Relaxed surfaces of Li2Pt2In (R-3m)

Miller indices refer to the conventional cell with roughly a = 4.4 Å, c = 13.6 Å. A slab's termination, or an adsorbate's site, needn't be the most stable one. Unless it was free, the lattice is the bulk crystal's, which may come from another functional.

A (0001) slab (2 In, 4 Li and 4 Pt atoms), relaxed in RPBE:
10
Lattice="4.433 0 0 -2.2165 3.8391 0 0 0 22.9176" pbc="T T F"
Li 0 0 7.293
Pt 2.216 1.28 8.336
In 0 2.559 8.925
Pt 0 0 10.097
Li 2.216 1.28 11.013
Li 0 2.559 11.904
Pt 0 0 12.82
In 2.216 1.28 13.993
Pt 0 2.559 14.581
Li 0 0 15.625

A (0001) slab with O added as an adsorbate (6 In, 12 Li, 1 O and 12 Pt atoms), relaxed in RPBE with the first 18 atoms held:
31
Lattice="0 7.6781 0 -6.6495 3.8391 0 0 0 22.9176" pbc="T T F"
Li 0 0 6.043
Li -2.216 3.839 6.043
Li -4.433 7.678 6.043
Pt -2.216 1.28 7.086
Pt -4.433 5.119 7.086
Pt 0 5.119 7.086
In -4.433 2.559 7.675
In 0 2.559 7.675
In -2.216 6.398 7.675
Pt 0 0 8.847
Pt -2.216 3.839 8.847
Pt -4.433 7.678 8.847
Li -2.216 1.28 9.763
Li -4.433 5.119 9.763
Li 0 5.119 9.763
Li -4.433 2.559 10.654
Li 0 2.559 10.654
Li -2.216 6.398 10.654
Pt -6.549 3.781 11.648
Pt -2.158 3.861 11.567
Pt -4.423 7.617 11.567
In -2.402 1.387 12.756
In -4.357 5.087 12.763
In -6.584 8.908 12.763
Pt -0.008 2.487 13.176
Pt -2.157 6.441 13.176
Pt -4.734 2.733 13.815
Li -0.253 0.146 14.483
Li -2.211 3.414 14.715
Li -4.062 7.886 14.715
O -3.247 1.875 14.96

A (0001) slab with O added as an adsorbate (6 In, 12 Li, 1 O and 12 Pt atoms), relaxed in RPBE with the first 18 atoms held:
31
Lattice="0 7.6781 0 -6.6495 3.8391 0 0 0 22.9176" pbc="T T F"
Li 0 0 6.043
Li -2.216 3.839 6.043
Li -4.433 7.678 6.043
Pt -2.216 1.28 7.086
Pt -4.433 5.119 7.086
Pt 0 5.119 7.086
In -4.433 2.559 7.675
In 0 2.559 7.675
In -2.216 6.398 7.675
Pt 0 0 8.847
Pt -2.216 3.839 8.847
Pt -4.433 7.678 8.847
Li -2.216 1.28 9.763
Li -4.433 5.119 9.763
Li 0 5.119 9.763
Li -4.433 2.559 10.654
Li 0 2.559 10.654
Li -2.216 6.398 10.654
Pt -2.159 3.845 11.586
Pt -0.057 7.684 11.586
Pt -4.433 7.833 11.637
In -4.433 5.082 12.486
In -2.199 1.323 12.832
In -0.017 5.162 12.832
Pt -6.602 6.424 13.258
Pt -2.264 6.424 13.258
Pt -4.433 10.184 13.463
Li -6.293 3.984 14.583
Li -2.573 3.984 14.583
O -4.433 4.165 14.91
Li -4.433 6.027 15.032

A (0001) slab (6 In, 12 Li and 12 Pt atoms), relaxed in RPBE with the first 18 atoms held:
30
Lattice="0 7.6781 0 -6.6495 3.8391 0 0 0 22.9176" pbc="T T F"
Li 0 0 6.043
Li -2.216 3.839 6.043
Li -4.433 7.678 6.043
Pt -2.216 1.28 7.086
Pt -4.433 5.119 7.086
Pt 0 5.119 7.086
In -4.433 2.559 7.675
In 0 2.559 7.675
In -2.216 6.398 7.675
Pt 0 0 8.847
Pt -2.216 3.839 8.847
Pt -4.433 7.678 8.847
Li -2.216 1.28 9.763
Li -4.433 5.119 9.763
Li 0 5.119 9.763
Li -4.433 2.559 10.654
Li 0 2.559 10.654
Li -2.216 6.398 10.654
Pt -0.089 0.052 11.591
Pt -2.126 3.89 11.59
Pt -4.432 7.574 11.59
In -2.495 1.44 12.902
In -4.431 4.792 12.904
In -6.366 9.12 12.904
Pt -6.648 6.397 13.141
Pt -2.215 6.397 13.141
Li -0.205 0.119 14.427
Li -2.009 3.956 14.425
Li -4.43 7.439 14.425
Pt -4.429 2.557 14.495

A (0001) slab with CO added as an adsorbate (1 C, 6 In, 12 Li, 1 O and 12 Pt atoms), relaxed in RPBE with the first 18 atoms held:
32
Lattice="0 7.6781 0 -6.6495 3.8391 0 0 0 22.9176" pbc="T T F"
Li 0 0 6.043
Li -2.216 3.839 6.043
Li -4.433 7.678 6.043
Pt -2.216 1.28 7.086
Pt -4.433 5.119 7.086
Pt 0 5.119 7.086
In -4.433 2.559 7.675
In 0 2.559 7.675
In -2.216 6.398 7.675
Pt 0 0 8.847
Pt -2.216 3.839 8.847
Pt -4.433 7.678 8.847
Li -2.216 1.28 9.763
Li -4.433 5.119 9.763
Li 0 5.119 9.763
Li -4.433 2.559 10.654
Li 0 2.559 10.654
Li -2.216 6.398 10.654
Pt -2.288 3.882 11.602
Pt 0 7.591 11.603
Pt -4.362 7.721 11.602
In -2.017 1.394 12.812
In 0 4.889 12.817
In -4.632 5.233 12.812
Pt -4.432 2.559 13.173
Pt -2.217 6.398 13.173
Pt 0 2.557 14.338
Li -2.423 3.958 14.432
Li 0 7.44 14.431
Li -4.227 7.797 14.432
C 0 2.548 16.196
O 0 2.545 17.368

A (01-15) slab (4 In, 8 Li and 8 Pt atoms), relaxed in RPBE:
20
Lattice="4.433 0 0 2.2165 8.0193 0 0 0 21.4448" pbc="T T F"
In 4.433 3.682 6.777
Li 4.433 6.759 7.249
Li 4.433 0.791 7.355
Pt 2.216 5.151 7.398
Pt 2.216 2.34 7.623
Pt 2.216 6.967 9.248
Li 4.433 5.413 9.573
In 2.216 0.561 9.658
Pt 4.433 2.372 9.652
Li 2.216 3.909 9.666
Li 2.216 2.493 11.779
Pt 4.433 4.03 11.793
In 2.216 5.842 11.787
Li 4.433 0.989 11.872
Pt 4.433 7.455 12.197
Pt 2.216 4.062 13.822
Pt 2.216 1.251 14.047
Li 4.433 5.612 14.089
Li 2.216 7.663 14.195
In 4.433 2.72 14.667

A (01-15) slab with O added as an adsorbate (8 In, 16 Li, 1 O and 16 Pt atoms), relaxed in RPBE with the first 20 atoms held:
41
Lattice="2.2165 8.0193 0 -8.8659 0 0 0 0 21.4448" pbc="T T F"
In -4.433 3.682 5.527
In 0 3.682 5.527
Li -4.433 6.759 5.999
Li 0 6.759 5.999
Li -4.433 0.791 6.105
Li 0 0.791 6.105
Pt -6.649 5.151 6.148
Pt -2.216 5.151 6.148
Pt -6.649 2.34 6.373
Pt -2.216 2.34 6.373
Pt -6.649 6.967 7.998
Pt -2.216 6.967 7.998
Li -4.433 5.413 8.323
Li 0 5.413 8.323
In -6.649 0.561 8.408
In -2.216 0.561 8.408
Pt -4.433 2.372 8.402
Pt 0 2.372 8.402
Li -6.649 3.909 8.416
Li -2.216 3.909 8.416
Li -6.618 2.462 10.541
Pt -4.457 4.052 10.547
In -6.682 5.782 10.526
Li -4.436 0.845 10.583
Li -0.008 0.946 10.615
Li -2.243 2.559 10.613
Pt 0.04 3.987 10.594
In -2.191 5.725 10.659
Pt -4.469 7.315 10.822
Pt 0.023 7.374 10.845
Pt -6.585 4.053 12.583
Pt -6.557 1.084 12.691
Pt -2.071 1.121 12.715
Pt -2.091 3.786 12.936
Li -6.562 7.462 12.9
Li -4.002 5.73 13.014
Li -0.239 5.71 12.983
O -2.124 5.865 13.134
Li -2.068 7.652 13.133
In -4.416 2.595 13.313
In 0.192 2.548 13.438

A (01-15) slab with O added as an adsorbate (8 In, 16 Li, 1 O and 16 Pt atoms), relaxed in RPBE with the first 20 atoms held:
41
Lattice="2.2165 8.0193 0 -8.8659 0 0 0 0 21.4448" pbc="T T F"
In -4.433 3.682 5.527
In 0 3.682 5.527
Li -4.433 6.759 5.999
Li 0 6.759 5.999
Li -4.433 0.791 6.105
Li 0 0.791 6.105
Pt -6.649 5.151 6.148
Pt -2.216 5.151 6.148
Pt -6.649 2.34 6.373
Pt -2.216 2.34 6.373
Pt -6.649 6.967 7.998
Pt -2.216 6.967 7.998
Li -4.433 5.413 8.323
Li 0 5.413 8.323
In -6.649 0.561 8.408
In -2.216 0.561 8.408
Pt -4.433 2.372 8.402
Pt 0 2.372 8.402
Li -6.649 3.909 8.416
Li -2.216 3.909 8.416
Li -6.612 2.403 10.517
Pt 0.006 4.038 10.536
In -6.601 5.87 10.549
In -2.195 5.86 10.549
Li -2.189 2.481 10.55
Pt -4.41 4.039 10.552
Li -4.36 0.949 10.692
Li 0.005 0.99 10.704
Pt 0.055 7.435 10.893
Pt -4.392 7.534 10.853
Pt -6.699 3.963 12.474
Pt -2.251 4.064 12.558
Pt -2.242 1.153 12.809
Li -0.034 5.655 12.826
Pt -6.715 1.292 12.935
Li -4.516 5.56 12.969
Li -2.654 7.428 13.29
Li -6.385 7.486 13.255
In -4.431 2.68 13.358
In -0.088 2.729 13.408
O -4.522 7.288 13.49

A (01-15) slab with CO added as an adsorbate (1 C, 8 In, 16 Li, 1 O and 16 Pt atoms), relaxed in RPBE with the first 20 atoms held:
42
Lattice="2.2165 8.0193 0 -8.8659 0 0 0 0 21.4448" pbc="T T F"
In -4.433 3.682 5.527
In 0 3.682 5.527
Li -4.433 6.759 5.999
Li 0 6.759 5.999
Li -4.433 0.791 6.105
Li 0 0.791 6.105
Pt -6.649 5.151 6.148
Pt -2.216 5.151 6.148
Pt -6.649 2.34 6.373
Pt -2.216 2.34 6.373
Pt -6.649 6.967 7.998
Pt -2.216 6.967 7.998
Li -4.433 5.413 8.323
Li 0 5.413 8.323
In -6.649 0.561 8.408
In -2.216 0.561 8.408
Pt -4.433 2.372 8.402
Pt 0 2.372 8.402
Li -6.649 3.909 8.416
Li -2.216 3.909 8.416
Li -0.087 0.854 10.525
Li -2.151 2.555 10.478
Pt 0.046 4.089 10.521
In -2.317 5.83 10.544
In -6.52 5.871 10.509
Li -4.323 0.899 10.552
Pt -4.452 3.975 10.578
Li -6.681 2.362 10.676
Pt 0.005 7.248 10.928
Pt -4.415 7.654 11.043
Pt -6.644 4.097 12.533
Pt -2.235 1.217 12.638
Pt -2.254 4.02 12.569
Li -0.057 5.484 12.887
Li -4.415 5.71 12.974
Li -2.082 7.546 12.971
Li 2.047 7.531 12.973
In -4.517 2.598 13.25
In 0.056 2.597 13.172
Pt -6.667 0.673 13.442
C -6.679 0.634 15.315
O -6.687 0.517 16.475

A (01-15) slab with CO added as an adsorbate (1 C, 8 In, 16 Li, 1 O and 16 Pt atoms), relaxed in RPBE with the first 20 atoms held:
42
Lattice="2.2165 8.0193 0 -8.8659 0 0 0 0 21.4448" pbc="T T F"
In -4.433 3.682 5.527
In 0 3.682 5.527
Li -4.433 6.759 5.999
Li 0 6.759 5.999
Li -4.433 0.791 6.105
Li 0 0.791 6.105
Pt -6.649 5.151 6.148
Pt -2.216 5.151 6.148
Pt -6.649 2.34 6.373
Pt -2.216 2.34 6.373
Pt -6.649 6.967 7.998
Pt -2.216 6.967 7.998
Li -4.433 5.413 8.323
Li 0 5.413 8.323
In -6.649 0.561 8.408
In -2.216 0.561 8.408
Pt -4.433 2.372 8.402
Pt 0 2.372 8.402
Li -6.649 3.909 8.416
Li -2.216 3.909 8.416
Li -6.638 2.454 10.506
Pt 0.025 4.045 10.533
In -6.638 5.866 10.533
Li -4.389 0.956 10.607
Li -0.025 0.954 10.578
Li -2.202 2.644 10.566
Pt -4.434 4.034 10.561
In -2.206 5.722 10.606
Pt -4.383 7.393 10.885
Pt -0.024 7.397 10.942
Pt -6.66 4.046 12.522
Pt -6.667 1.189 12.734
Pt -2.234 1.353 12.654
Li 0.071 5.625 12.855
Li -4.528 5.68 12.878
Li -6.723 7.707 12.909
Li -2.182 7.608 12.962
Pt -2.237 4.285 13.173
In -4.472 2.683 13.297
In 0.006 2.69 13.287
C -2.213 5.454 14.627
O -2.197 6.041 15.644

A (01-15) slab (8 In, 16 Li and 16 Pt atoms), relaxed in RPBE with the first 20 atoms held:
40
Lattice="2.2165 8.0193 0 -8.8659 0 0 0 0 21.4448" pbc="T T F"
In -4.433 3.682 5.527
In 0 3.682 5.527
Li -4.433 6.759 5.999
Li 0 6.759 5.999
Li -4.433 0.791 6.105
Li 0 0.791 6.105
Pt -6.649 5.151 6.148
Pt -2.216 5.151 6.148
Pt -6.649 2.34 6.373
Pt -2.216 2.34 6.373
Pt -6.649 6.967 7.998
Pt -2.216 6.967 7.998
Li -4.433 5.413 8.323
Li 0 5.413 8.323
In -6.649 0.561 8.408
In -2.216 0.561 8.408
Pt -4.433 2.372 8.402
Pt 0 2.372 8.402
Li -6.649 3.909 8.416
Li -2.216 3.909 8.416
Li -6.64 2.505 10.534
Li -2.204 2.499 10.535
Pt -4.418 4.033 10.543
Pt 0.009 4.033 10.543
In -6.636 5.851 10.542
In -2.204 5.853 10.542
Li -4.425 1.002 10.629
Li 0.011 0.995 10.628
Pt -4.419 7.464 10.945
Pt 0.014 7.464 10.947
Pt -6.626 4.067 12.578
Pt -2.193 4.07 12.576
Pt -6.626 1.256 12.803
Pt -2.193 1.257 12.805
Li -4.412 5.621 12.84
Li 0.023 5.62 12.843
Li -6.627 7.664 12.949
Li -2.194 7.664 12.953
In -4.409 2.726 13.421
In 0.023 2.727 13.421
